Relaxed surfaces of NaVN2 (P41212)

Miller indices refer to the conventional cell with roughly a = 5.4 Å, c = 7.2 Å. A slab's termination, or an adsorbate's site, needn't be the most stable one. Unless it was free, the lattice is the bulk crystal's, which may come from another functional.

A (102) slab (64 N, 32 Na and 32 V atoms), relaxed in r2SCAN with the first 50 atoms held:
128
Lattice="10.9795 0 0 0 13.1583 0 0 0 26.9223" pbc="T T F"
N 4.211 1.2 11.402
N 9.701 1.2 11.402
N 1.466 9.5 11.518
N 6.956 9.5 11.518
N 0.686 12.295 11.845
N 6.176 12.295 11.845
V 3.803 2.822 12.044
V 9.293 2.822 12.044
V 4.432 12.691 12.044
V 9.921 12.691 12.044
Na 4.349 6.043 12.089
Na 9.839 6.043 12.089
Na 3.885 9.332 12.089
Na 9.375 9.332 12.089
N 1.278 6.633 12.159
N 6.768 6.633 12.159
N 2.058 2.85 12.485
N 7.548 2.85 12.485
N 4.803 3.269 13.461
N 10.293 3.269 13.461
N 4.023 12.644 13.787
N 9.513 12.644 13.787
Na 1.605 0.076 13.857
Na 7.094 0.076 13.857
V 1.058 3.297 13.903
V 6.548 3.297 13.903
V 1.687 6.586 13.903
V 7.176 6.586 13.903
Na 1.14 9.944 13.857
Na 6.63 9.944 13.857
N 3.431 6.981 14.102
N 8.921 6.981 14.102
N 4.211 9.777 14.428
N 9.701 9.777 14.428
N 1.466 4.919 14.544
N 6.956 4.919 14.544
N 0.686 7.715 14.87
N 6.176 7.715 14.87
Na 4.349 1.462 15.114
Na 9.839 1.462 15.114
Na 3.885 4.752 15.114
Na 9.375 4.752 15.114
V 4.432 8.11 15.069
V 9.921 8.11 15.069
V 3.803 11.399 15.069
V 9.293 11.399 15.069
N 1.278 2.052 15.184
N 6.768 2.052 15.184
N 2.058 11.427 15.511
N 7.548 11.427 15.511
Na 6.807 5.784 7.849
N 9.441 8.494 7.811
N 4.058 8.56 7.834
Na 1.69 9.17 7.764
Na 0.888 5.952 7.861
Na 6.84 9.088 7.853
V 7.12 2.444 7.957
V 1.678 2.558 7.964
N 3.283 3.121 7.964
V 5.839 12.354 8.042
N 4.041 12.357 8.104
N 8.801 2.666 8.222
V 2.238 12.478 8.214
N 6.548 0.79 8.303
N 9.467 5.597 8.327
N 4.371 5.759 8.337
N 1.541 0.905 8.635
N 0.597 3.717 8.686
N 6.177 3.644 8.766
Na 9.919 0.713 9.012
V 9.787 4.044 8.997
V 4.412 4.192 8.969
V 3.8 7.418 8.99
V 9.2 7.372 8.987
N 1.392 11.183 9.048
Na 4.241 1.32 9.117
N 6.563 11.169 9.086
Na 10.05 10.275 9.253
N 1.968 7.4 9.388
N 7.407 7.427 9.428
Na 4.302 10.288 9.379
N 10.289 7.842 10.432
N 4.763 7.896 10.496
N 4.013 4.059 10.717
Na 6.865 1.215 10.833
N 9.516 4.073 10.761
Na 1.563 4.659 10.799
Na 7.061 4.658 10.847
V 1.03 7.859 10.824
V 6.489 7.877 10.858
V 1.693 11.138 10.901
V 7.145 11.144 10.871
Na 1.282 1.268 10.965
N 8.89 11.573 11.013
N 3.392 11.511 11.183
N 10.225 11.834 16.521
N 4.723 11.876 16.485
Na 1.657 9.045 16.569
Na 7.355 9.075 16.659
Na 1.388 4.91 16.849
V 7.09 2.106 16.939
Na 6.605 5.589 16.867
N 3.917 8.106 16.86
N 9.597 8.069 16.876
V 1.664 1.958 16.96
V 1.064 11.876 16.975
V 6.508 11.927 16.957
N 3.471 2.445 17.143
N 8.878 2.47 17.16
N 1.588 0.404 17.61
N 6.828 0.546 17.603
N 3.832 5.308 17.608
N 9.859 5.271 17.606
N 6.052 3.435 17.772
V 3.148 6.916 17.88
N 1.362 7.01 17.909
V 10.512 6.981 17.933
Na 9.229 0.219 18.024
N 0.621 3.035 17.992
V 4.368 3.638 17.991
V 9.961 3.584 17.983
Na 4.004 0.284 18.071
Na 4.201 10.191 18.087
N 1.364 10.754 18.142
N 6.704 10.798 18.138
Na 10.015 10.082 18.295
N 10.081 7.904 19.696
N 9.652 6.835 19.859

A (102) slab (64 N, 32 Na and 32 V atoms), relaxed in r2SCAN with the first 50 atoms held:
128
Lattice="10.9795 0 0 0 13.1583 0 0 0 26.9223" pbc="T T F"
N 4.211 1.2 11.402
N 9.701 1.2 11.402
N 1.466 9.5 11.518
N 6.956 9.5 11.518
N 0.686 12.295 11.845
N 6.176 12.295 11.845
V 3.803 2.822 12.044
V 9.293 2.822 12.044
V 4.432 12.691 12.044
V 9.921 12.691 12.044
Na 4.349 6.043 12.089
Na 9.839 6.043 12.089
Na 3.885 9.332 12.089
Na 9.375 9.332 12.089
N 1.278 6.633 12.159
N 6.768 6.633 12.159
N 2.058 2.85 12.485
N 7.548 2.85 12.485
N 4.803 3.269 13.461
N 10.293 3.269 13.461
N 4.023 12.644 13.787
N 9.513 12.644 13.787
Na 1.605 0.076 13.857
Na 7.094 0.076 13.857
V 1.058 3.297 13.903
V 6.548 3.297 13.903
V 1.687 6.586 13.903
V 7.176 6.586 13.903
Na 1.14 9.944 13.857
Na 6.63 9.944 13.857
N 3.431 6.981 14.102
N 8.921 6.981 14.102
N 4.211 9.777 14.428
N 9.701 9.777 14.428
N 1.466 4.919 14.544
N 6.956 4.919 14.544
N 0.686 7.715 14.87
N 6.176 7.715 14.87
Na 4.349 1.462 15.114
Na 9.839 1.462 15.114
Na 3.885 4.752 15.114
Na 9.375 4.752 15.114
V 4.432 8.11 15.069
V 9.921 8.11 15.069
V 3.803 11.399 15.069
V 9.293 11.399 15.069
N 1.278 2.052 15.184
N 6.768 2.052 15.184
N 2.058 11.427 15.511
N 7.548 11.427 15.511
Na 6.817 5.772 7.848
N 9.44 8.494 7.81
N 4.066 8.556 7.834
Na 6.841 9.082 7.843
Na 1.708 9.171 7.761
Na 0.884 5.963 7.868
V 7.131 2.436 7.981
V 1.665 2.586 7.951
N 3.276 3.128 7.973
N 4.046 12.354 8.104
V 5.849 12.357 8.068
N 8.822 2.677 8.196
V 2.246 12.46 8.217
N 6.568 0.784 8.343
N 9.473 5.601 8.328
N 4.381 5.759 8.338
N 1.502 0.895 8.539
N 0.61 3.735 8.718
N 6.179 3.637 8.774
Na 9.877 0.703 9.016
V 9.79 4.047 8.999
V 4.414 4.194 8.973
V 3.805 7.417 8.991
V 9.2 7.372 8.988
Na 4.234 1.326 9.11
N 1.393 11.172 9.055
N 6.571 11.153 9.085
Na 10.054 10.266 9.26
N 1.973 7.403 9.389
N 7.406 7.425 9.427
Na 4.31 10.279 9.383
N 10.29 7.844 10.431
N 4.764 7.896 10.499
N 4.015 4.063 10.721
N 9.505 4.074 10.761
Na 1.572 4.666 10.805
V 1.031 7.859 10.823
Na 6.845 1.224 10.854
Na 1.282 1.271 10.923
Na 7.058 4.659 10.851
V 6.49 7.876 10.858
V 1.694 11.138 10.904
V 7.148 11.143 10.873
N 8.892 11.571 11.014
N 3.395 11.511 11.182
N 10.224 11.834 16.521
N 4.723 11.878 16.485
Na 1.649 9.044 16.573
Na 7.353 9.071 16.66
Na 1.38 4.907 16.848
V 7.087 2.103 16.941
Na 6.658 5.568 16.883
N 3.909 8.108 16.861
N 9.599 8.07 16.877
V 1.662 1.957 16.961
V 1.062 11.875 16.975
V 6.508 11.925 16.957
N 3.467 2.446 17.143
N 8.875 2.471 17.159
N 1.583 0.403 17.612
N 6.83 0.542 17.604
N 3.83 5.309 17.586
N 9.847 5.273 17.604
N 6.053 3.429 17.778
V 3.146 6.912 17.871
N 1.357 7.006 17.912
V 10.508 6.978 17.934
Na 9.234 0.224 18.025
N 0.611 3.034 17.988
V 4.366 3.643 17.981
V 9.953 3.585 17.985
Na 4.002 0.286 18.074
Na 4.204 10.191 18.088
N 1.361 10.753 18.142
N 6.702 10.794 18.136
Na 10.009 10.084 18.293
N 10.069 7.9 19.7
N 9.648 6.831 19.868

A (211) slab (40 N, 20 Na and 20 V atoms), relaxed in r2SCAN with the first 29 atoms held:
80
Lattice="9.0955 0 0 -2.4687 10.333 0 0 0 26.3983" pbc="T T F"
N 1.548 7.807 11.21
N 7.184 6.065 11.381
N 1.955 1.613 11.631
Na 5.236 7.456 11.592
V 2.084 6.183 11.746
N 4.591 0.237 11.796
V 3.698 1.775 12.012
V 0.596 0.514 12.061
N 0.725 5.318 12.548
N 8.305 1.501 12.623
Na 5.025 4.428 12.943
V -1.018 5.59 12.86
N 3.47 6.259 12.879
Na 4.071 10.155 13.14
Na 0.968 8.981 13.328
N -1.337 9.658 13.289
N 7.33 4.098 13.535
N 3.871 2.357 13.706
Na 1.923 3.748 13.918
N 5.268 8.238 13.957
V 7.866 2.475 14.071
N -1.191 6.862 14.121
V 7.011 8.4 14.337
V 3.909 7.139 14.386
N 6.507 1.61 14.874
N 2.523 8.125 14.948
V 4.764 1.882 15.185
N 0.157 2.551 15.204
Na 1.711 0.72 15.269
Na 8.423 1.441 6.722
N 7.262 3.405 6.757
N 6.286 9.877 8.023
Na 5.179 7.564 8.141
V 7.019 3.497 8.332
Na 1.429 5.132 8.259
N 3.319 3.539 8.372
Na 4.175 1.405 8.763
N 5.785 5.007 9.005
N -1.575 7.586 9.043
N 7.167 1.731 9.059
N -0.729 4.583 9.098
V -1.425 9.3 9.08
V 7.594 0.056 9.326
N 0.41 9.696 9.437
V 4.037 4.269 9.642
V 7.26 5.826 9.621
N 3.623 9.376 9.551
N 2.692 5.361 10.319
V 1.939 9.352 10.407
N 6.611 9.914 10.546
Na 0.914 3.519 10.664
N 4.414 3.003 10.931
Na 6.736 2.644 11.223
Na -0.728 8.086 11.378
Na 0.888 6.413 15.242
N 4.369 5.708 15.423
Na 6.681 5.292 15.513
N 4.029 0.444 15.856
N -1.977 8.907 16.038
Na 4.923 9.932 16.15
V 1.987 9.032 16.446
N 4.519 3.101 16.537
N 1.943 4.584 16.687
V 3.885 4.706 16.739
V 0.496 3.519 16.775
N 0.529 8.025 17.063
Na 6.815 2.246 17.363
N 8.024 4.46 17.45
V -1.021 8.528 17.544
N 3.158 9.012 17.572
Na 3.242 1.445 17.895
N 5.146 5.371 18.036
N 0.882 2.406 18.06
Na 0.876 6.149 18.295
N 7.987 0.378 18.413
V 6.85 5.439 18.394
Na 5.035 8.015 18.406
N 7.344 7.079 18.519
N -0.816 9.994 18.569
V 0.373 0.855 18.845

A (210) slab (40 N, 20 Na and 20 V atoms), relaxed in r2SCAN with the first 26 atoms held:
80
Lattice="7.252 0 0 0 12.2754 0 0 0 26.7111" pbc="T T F"
Na 1.813 3.38 11.618
N 4.01 2.413 11.737
V 5.439 3.49 11.655
Na 3.626 9.103 11.826
V 0 9.066 11.936
V 3.626 0.754 12.32
Na 0 0.718 12.43
N 0.384 7.407 12.519
V 1.813 6.33 12.601
Na 5.439 6.44 12.638
N 5.055 0.042 13.133
N 5.823 4.074 13.314
N 3.242 7.142 13.313
N 2.197 0.836 13.397
N 6.868 10.043 13.398
N 1.429 4.868 13.578
Na 1.813 10.746 14.073
V 5.439 10.856 14.11
N 4.01 9.778 14.192
Na 3.626 4.193 14.281
V 0 4.156 14.391
V 3.626 8.12 14.775
Na 0 8.083 14.885
N 0.384 2.497 14.974
V 1.813 1.42 15.056
Na 5.439 1.53 15.093
V 1.458 3.942 7.789
N 0.353 5.092 7.836
Na 7.171 10.783 7.902
Na 5.513 4.062 8.104
N 0.703 2.354 8.314
N 3.053 4.422 8.533
N 6.863 8.241 8.531
N 2.384 11.232 8.501
N 5.221 0.976 8.735
N 5.025 10.357 8.792
Na 1.992 8.38 8.868
V 4.1 11.754 8.884
N 4.121 7.184 9.151
V 5.445 8.563 9.26
V 6.836 1.546 9.428
Na 3.225 2.147 9.401
V 3.603 5.644 9.793
Na 7.198 6.16 9.9
N 0.363 0.077 10.155
V 1.781 11.319 10.161
N 5.051 4.896 10.633
N 3.423 12.043 10.715
N 6.774 2.606 10.888
N 2.206 5.815 10.964
N 5.763 8.85 11.047
N 1.406 9.775 10.99
Na 5.738 11.23 11.009
Na 2.112 5.956 15.702
N 5.032 7.41 15.721
N 2.137 8.336 15.664
N 5.832 11.371 15.747
N 3.148 2.305 15.823
N 7.049 5.142 15.996
N 1.425 0.014 16.078
N 3.989 4.833 16.556
V 5.407 5.866 16.55
Na 3.572 11.026 16.811
V 7.229 11.541 16.918
Na 6.851 2.763 17.311
V 3.21 3.364 17.283
V 1.819 8.623 17.451
N 0.495 10.002 17.56
V 0.474 5.432 17.827
Na 5.618 8.806 17.843
N 1.399 6.829 17.919
N 1.595 3.934 17.976
N 6.679 0.489 18.178
N 6.01 5.954 18.21
N 3.237 8.945 18.18
N 4.329 2.557 18.397
Na 1.887 0.848 18.607
Na 3.545 6.402 18.809
V 5.084 0.968 18.922
N 3.979 12.094 18.875

A (103) slab (40 N, 20 Na and 20 V atoms), relaxed in r2SCAN with the first 32 atoms held:
80
Lattice="5.4897 0 0 0 17.9952 0 0 0 25.5819" pbc="T T F"
N 4.023 7.369 10.78
Na 3.885 17.362 10.762
N 4.211 4.436 10.93
Na 1.605 7.94 10.949
N 0.686 2.328 11.019
N 4.803 11.154 11.095
V 4.432 2.685 11.282
V 1.058 11.107 11.535
V 3.803 5.927 11.835
V 1.687 14.35 12.088
N 2.058 5.881 12.275
Na 4.349 9.095 12.421
N 1.466 12.598 12.44
N 3.431 14.706 12.35
N 1.278 9.665 12.589
Na 1.14 17.668 12.608
N 4.023 2.345 12.993
Na 3.885 12.338 12.974
N 4.211 17.407 13.142
Na 1.605 2.915 13.161
N 0.686 15.299 13.231
N 4.803 6.13 13.307
V 4.432 15.656 13.494
V 1.058 6.083 13.747
V 3.803 0.903 14.047
V 1.687 9.326 14.3
N 2.058 0.856 14.487
Na 4.349 4.071 14.633
N 3.431 9.682 14.563
N 1.466 7.574 14.652
N 1.278 4.641 14.801
Na 1.14 12.644 14.82
V 1.681 6.498 7.806
N 2.204 15.119 7.898
N 3.44 6.863 7.98
V 3.82 14.536 7.966
Na 4.496 1.07 8.111
N 1.348 4.962 8.127
N 1.289 1.625 8.269
Na 1.296 9.735 8.278
Na 4.289 4.648 8.538
N 3.984 12.859 8.59
N 4.142 9.697 8.704
Na 1.335 12.944 8.742
N 0.626 7.6 8.755
N 4.81 15.722 8.769
V 4.376 7.869 9.092
V 1.109 15.894 9.238
V 3.794 11.154 9.588
V 1.687 1.307 9.81
N 2.07 11.043 10.026
N 1.454 17.386 10.035
N 3.484 1.705 10.147
Na 1.397 4.469 10.415
N 1.239 14.596 10.415
Na 4.585 13.844 10.643
Na 1.841 16.161 14.939
Na 4.142 7.541 15.167
N 3.984 15.41 15.166
N 0.739 10.305 15.434
N 4.198 12.62 15.547
N 4.815 0.968 15.556
V 4.432 10.704 15.772
V 1.049 0.856 15.994
V 3.853 14.112 16.344
V 1.632 4.142 16.49
N 3.37 4.411 16.827
N 2.066 14.283 16.813
Na 4.08 17.061 16.84
N 1.397 2.313 16.878
Na 1.544 7.362 17.044
N 1.239 17.146 16.992
Na 4.041 2.275 17.304
N 4.034 10.386 17.313
N 4.093 7.048 17.454
Na 1.751 10.94 17.47
N 0.695 5.147 17.601
V 1.075 15.469 17.616
N 4.949 14.886 17.684
V 4.426 5.512 17.775

A (212) slab (48 N, 24 Na and 24 V atoms), relaxed in r2SCAN with the first 36 atoms held:
96
Lattice="9.0955 0 0 -3.3134 11.8198 0 0 0 27.0875" pbc="T T F"
Na 4.602 2.251 11.304
V -1.652 8.261 11.334
N 0.092 7.906 11.546
N 3.811 11.036 11.476
V 3.275 4.942 12.118
Na -2.979 10.953 12.148
N 7.271 4.632 12.343
Na 4.391 8.135 12.492
N 6.551 1.793 12.634
V 1.451 2.173 12.583
N 2.837 3.301 12.712
V 6.378 0.022 12.902
N -2.399 8.658 12.923
Na 0.124 5.879 12.993
N 1.321 11.438 12.992
N 1.89 0.573 13.281
Na 1.289 8.971 13.337
V 7.444 3.162 13.367
N 3.811 5.936 13.509
N 0.092 2.807 13.579
Na 6.117 5.853 14.181
V -0.038 11.663 14.151
N 3.957 11.352 14.376
Na 4.391 3.035 14.525
V -1.863 8.893 14.616
N 3.237 8.513 14.667
N -0.477 10.021 14.745
V 3.064 6.742 14.935
Na 0.124 0.78 15.026
N 6.697 3.558 14.956
N 1.321 6.338 15.025
N -1.424 7.293 15.314
Na 1.289 3.872 15.37
V 4.13 9.882 15.4
N 3.811 0.837 15.542
N 5.874 9.527 15.612
N -2.181 8.957 7.787
V 7.566 3.199 8.234
N 1.319 0.053 8.499
V 4.828 0.986 8.502
N 6.365 1.898 8.485
N 0.123 2.743 8.462
Na -1.317 6.799 8.494
Na 0.212 9.332 8.479
V -2.674 10.131 8.818
N 3.405 1.934 8.932
N 0.955 7.043 8.909
N 4.547 10.149 8.978
V 1.541 1.605 9.113
Na 4.67 7.75 9.133
Na 2.991 4.469 9.179
N 7.186 4.472 9.311
N 1.674 11.313 9.322
V 3.183 10.197 10.027
Na 7.923 0.953 10.13
N -1.838 9.736 10.405
Na 0.159 4.181 10.525
V 1.456 7.273 10.466
N 2.814 8.541 10.497
N 6.423 6.892 10.608
N 1.111 1.74 10.842
N 4.65 4.676 10.931
V 6.342 5.166 10.863
Na -0.135 11.26 11.008
N 1.941 5.596 11.192
Na 6.133 0.79 16.22
V 0.001 6.624 16.188
N 3.924 6.246 16.366
Na 1.127 9.802 16.447
V 7.209 3.932 16.675
N -0.443 5.013 16.834
N 3.227 3.169 16.86
V 3.013 1.483 17.009
N 3.393 10.318 16.972
Na 5.934 7.344 17.081
N 1.202 1.098 17.202
N 7.582 2.305 17.471
V 4.031 4.784 17.47
N 5.89 4.55 17.62
N 0.613 7.684 17.552
Na -2.432 10.516 17.621
V -0.224 1.419 18.216
Na 3.115 7.474 18.223
N 4.062 0.786 18.432
V 3.797 10.294 18.694
N 8.202 0.029 18.93
Na 5.564 2.568 18.884
N 3.305 5.182 18.878
Na 0.829 5.558 18.968
N 4.803 9.013 18.964
V 0.444 8.586 19.111
N -0.642 10.14 19.103
N 1.919 9.996 19.421
V 0.633 11.218 19.476
N -0.086 7.592 20.276
Na -2.353 8.573 20.286

A (302) slab (56 N, 28 Na and 28 V atoms), relaxed in r2SCAN with the first 46 atoms held:
112
Lattice="5.4897 0 0 0 24.3694 0 0 0 26.6581" pbc="T T F"
V 3.803 16.945 11.006
N 0.686 22.596 11.03
V 4.432 23.038 11.006
Na 3.885 4.724 11.08
Na 4.349 10.816 11.08
N 4.211 15.219 11.255
N 2.058 17.189 11.376
N 4.803 18.038 12.015
N 1.466 20.008 12.135
Na 1.605 0.041 12.311
Na 1.14 6.133 12.311
V 1.687 12.189 12.384
N 3.431 12.63 12.361
V 1.058 18.281 12.384
N 1.278 2.416 12.481
N 4.023 23.863 12.543
V 3.803 7.998 12.64
V 4.432 14.09 12.64
Na 4.349 1.869 12.713
N 0.686 13.648 12.664
Na 3.885 20.146 12.713
N 4.211 6.271 12.889
N 2.058 8.241 13.01
N 4.803 9.09 13.649
N 1.466 11.06 13.769
Na 1.605 15.463 13.945
Na 1.14 21.555 13.945
V 1.687 3.241 14.018
N 3.431 3.683 13.994
V 1.058 9.333 14.018
N 1.278 17.837 14.115
N 4.023 14.916 14.177
N 0.686 4.701 14.297
V 4.432 5.143 14.274
Na 3.885 11.198 14.347
Na 4.349 17.29 14.347
V 3.803 23.42 14.274
N 4.211 21.693 14.523
N 2.058 23.663 14.643
N 4.803 0.142 15.282
N 1.466 2.112 15.403
Na 1.605 6.515 15.578
Na 1.14 12.607 15.578
N 3.431 19.105 15.628
V 1.058 0.386 15.652
V 1.687 18.663 15.652
Na 1.455 2.61 7.509
Na 1.415 8.499 7.523
Na 4.382 4.518 7.682
N 1.301 4.932 7.666
N 4.101 2.087 7.762
V 3.795 10.579 7.85
N 4.248 8.883 7.932
N 2.099 10.76 8.039
N 4.722 11.687 8.789
N 3.463 6.243 9.045
N 1.463 13.48 8.983
V 1.688 5.691 9.077
Na 1.524 18.016 9.146
Na 1.269 23.898 9.118
V 1.079 11.902 9.159
Na 3.86 13.889 9.191
N 1.304 20.346 9.248
V 3.819 1.588 9.335
V 4.441 7.66 9.3
Na 4.387 19.885 9.3
N 0.634 7.215 9.357
N 4.041 17.447 9.408
N 2.011 1.768 9.69
N 4.247 24.182 9.651
N 4.811 2.685 10.427
N 1.501 4.589 10.549
V 1.061 2.882 10.704
Na 1.572 8.969 10.699
Na 1.175 15.04 10.705
V 1.693 21.107 10.687
N 3.462 21.583 10.689
N 1.279 11.326 10.91
N 4.015 8.426 10.968
N 1.294 8.893 15.847
Na 3.927 2.243 15.873
N 4.031 5.981 15.885
Na 4.279 8.386 15.936
V 3.786 14.539 15.857
N 0.751 20.089 15.914
V 4.449 20.597 15.959
N 4.159 12.774 16.182
N 2.025 14.765 16.198
N 4.753 15.715 16.841
V 0.996 15.882 17.093
Na 1.167 3.674 17.214
N 1.475 17.501 17.162
V 1.633 9.674 17.359
N 3.386 10.165 17.379
V 4.421 11.589 17.425
N 4.088 21.3 17.426
Na 1.704 21.652 17.352
N 1.294 24.21 17.448
V 3.783 5.527 17.537
N 0.601 11.162 17.519
Na 4.299 23.607 17.544
Na 4.083 17.956 17.565
N 4.144 3.75 17.784
N 2.024 5.785 17.855
N 4.769 6.631 18.59
V 1.712 0.833 18.773
V 0.997 6.871 18.772
N 1.437 8.562 18.808
N 3.451 1.115 18.904
V 4.442 2.57 19.023
N 0.656 2.227 19.137
Na 3.933 8.724 19.217

A (203) slab (48 N, 24 Na and 24 V atoms), relaxed in r2SCAN with the first 40 atoms held:
96
Lattice="5.4897 0 0 0 21.9454 0 0 0 26.305" pbc="T T F"
N 0.686 4.778 10.988
Na 1.605 19.018 11.038
N 1.466 1.964 11.051
V 4.432 5.197 11.131
N 2.058 8.543 11.111
N 4.023 18.424 11.05
Na 1.14 15.76 11.492
Na 3.885 1.877 11.639
N 4.803 9.093 12.02
V 1.687 12.44 12
N 3.431 12.859 12.142
N 4.211 15.673 12.08
Na 4.349 20.564 12.092
N 1.278 21.159 12.08
V 1.058 9.182 12.453
V 3.803 17.368 12.491
N 0.686 13.691 12.802
N 4.023 5.391 12.864
Na 1.605 5.985 12.852
N 1.466 10.877 12.865
V 4.432 14.11 12.945
N 2.058 17.456 12.925
Na 1.14 2.727 13.306
Na 3.885 10.79 13.453
N 4.803 18.006 13.834
V 1.687 21.353 13.814
N 4.211 2.64 13.894
Na 4.349 7.532 13.906
N 1.278 8.126 13.894
N 3.431 21.772 13.956
V 3.803 4.335 14.305
V 1.058 18.094 14.267
N 0.686 0.658 14.616
N 2.058 4.424 14.739
N 4.023 14.304 14.678
Na 1.605 14.898 14.666
N 1.466 19.79 14.679
V 4.432 1.077 14.759
Na 1.14 11.64 15.12
Na 3.885 19.703 15.267
Na 1.562 1.362 7.541
N 4.08 0.709 7.599
Na 1.065 19.996 7.927
Na 4.426 2.995 8.392
V 1.668 16.614 8.45
N 1.334 3.451 8.504
N 4.895 13.204 8.501
N 3.341 17.001 8.474
N 4.195 19.773 8.475
V 0.964 13.313 8.892
V 3.783 21.626 8.858
N 0.708 17.884 9.094
N 1.437 15.046 9.207
N 1.982 21.649 9.227
N 4.112 9.448 9.283
V 4.377 18.3 9.277
Na 1.084 9.869 9.399
Na 1.436 6.575 9.666
Na 3.933 14.988 9.701
V 1.703 3.533 10.138
N 4.212 6.711 10.226
Na 4.154 11.623 10.153
N 1.287 12.204 10.25
N 4.787 0.207 10.29
N 3.473 3.931 10.344
V 1.033 0.31 10.612
V 3.829 8.458 10.598
V 1.632 8.312 15.616
N 4.73 4.954 15.691
N 4.106 11.586 15.676
Na 4.297 16.472 15.694
N 3.441 8.752 15.839
N 1.276 17.013 15.769
V 1.037 5.034 16.117
V 3.764 13.269 16.08
N 0.563 9.657 16.366
N 4.038 1.286 16.547
N 1.43 6.86 16.485
V 4.404 10.025 16.476
N 1.991 13.377 16.469
Na 1.376 1.863 16.607
Na 3.861 6.696 16.972
Na 1.18 20.461 17.026
Na 3.786 3.549 17.329
N 1.373 4.09 17.436
N 4.743 13.879 17.484
V 1.618 17.123 17.495
N 4.165 20.371 17.539
V 0.977 14.008 17.739
N 3.386 17.529 17.68
V 3.694 0.178 17.875
N 0.612 18.401 18.25
N 2.131 0.29 18.257
V 4.407 18.825 18.267
N 1.429 15.558 18.412
Na 3.899 15.531 18.884

A (213) slab (48 N, 24 Na and 24 V atoms), relaxed in r2SCAN with the first 37 atoms held:
96
Lattice="10.6238 0 0 2.8368 11.9432 0 0 0 24.9208" pbc="T T F"
Na 6.609 6.738 10.519
N 7.747 3.163 10.621
N 5.518 1.256 10.855
N 4.994 4.09 10.925
Na 11.441 6.639 10.956
N 10.302 11.03 11.041
Na 3.713 8.261 11.096
N 10.218 0.053 11.167
N 1.629 2.18 11.169
Na 9.025 8.901 11.241
V 12.005 10.541 11.303
N 9.694 5.038 11.727
N 2.959 6.008 11.843
V 6.044 10.406 11.895
V 9.025 11.933 11.931
V 0.876 0.856 12.128
Na 3.772 2.365 12.242
N 7.747 10.733 12.343
N 5.518 8.826 12.578
N 4.994 11.66 12.647
Na 8.604 2.266 12.679
Na 11.5 3.888 12.818
N 7.465 6.657 12.763
N 10.218 7.623 12.89
N 12.253 9.75 12.892
Na 6.188 4.528 12.964
V 9.169 6.168 13.026
N 6.858 0.665 13.449
N 10.746 1.635 13.566
V 3.207 6.033 13.617
V 6.188 7.56 13.654
V 11.5 8.426 13.851
Na 3.772 9.935 13.964
N 4.911 6.36 14.066
N 2.681 4.453 14.3
N 2.157 7.287 14.37
Na 8.604 9.836 14.401
N 10.798 11.06 6.916
N 11.16 10.111 7.378
N 2.347 7.702 7.518
Na 3.657 2.718 7.609
N 5.019 8.983 7.763
N 7.12 11.015 7.932
Na 11.566 5.499 7.996
V 4.106 7.598 8.001
Na 6.307 4.916 8.065
N 1.66 1.736 8.422
N 5.836 2.686 8.444
V 11.879 8.605 8.509
Na 6.129 0.225 8.594
V 8.815 7.266 8.623
V 6.499 9.733 8.713
N 10.545 7.502 8.905
Na 3.802 11.21 8.923
N 8.238 5.692 9.085
N 7.801 8.479 9.233
N 10.269 3.606 9.302
N 2.571 4.364 9.325
N 4.551 6.574 9.355
V 1.369 2.936 9.528
Na 9.167 1.509 9.552
Na 3.445 0.691 9.707
N 12.561 9.415 9.903
V 6.04 2.813 10.11
V 8.984 4.377 10.18
N 5.685 10.408 10.193
V 3.731 5.193 10.371
Na 11.776 11.777 13.872
N 7.376 3.136 14.631
N 9.427 5.53 14.647
Na 3.377 0.186 14.699
V 6.435 1.694 14.847
N 4.759 2.171 14.878
N 6.807 8.32 15.252
N 10.947 9.547 15.312
V 10.885 1.666 15.373
V 3.214 3.108 15.519
V 8.669 4.121 15.55
N 1.907 1.719 15.837
Na 11.579 5.022 15.838
N 9.968 0.001 15.96
N 10.06 3.034 16.082
Na 5.657 4.709 16.153
Na 8.396 6.932 16.345
V 6.256 9.56 16.308
N 4.495 9.992 16.338
N 7.117 0.484 16.365
Na 2.914 8.098 16.485
N 7.548 10.801 16.47
V 11.279 10.769 16.486
N 3.544 3.922 16.87
N 7.935 4.673 16.929
V 3.235 11.042 17.047
V 8.845 11.55 17.331
Na 8.425 2.312 17.634
N 12.519 10.139 17.687
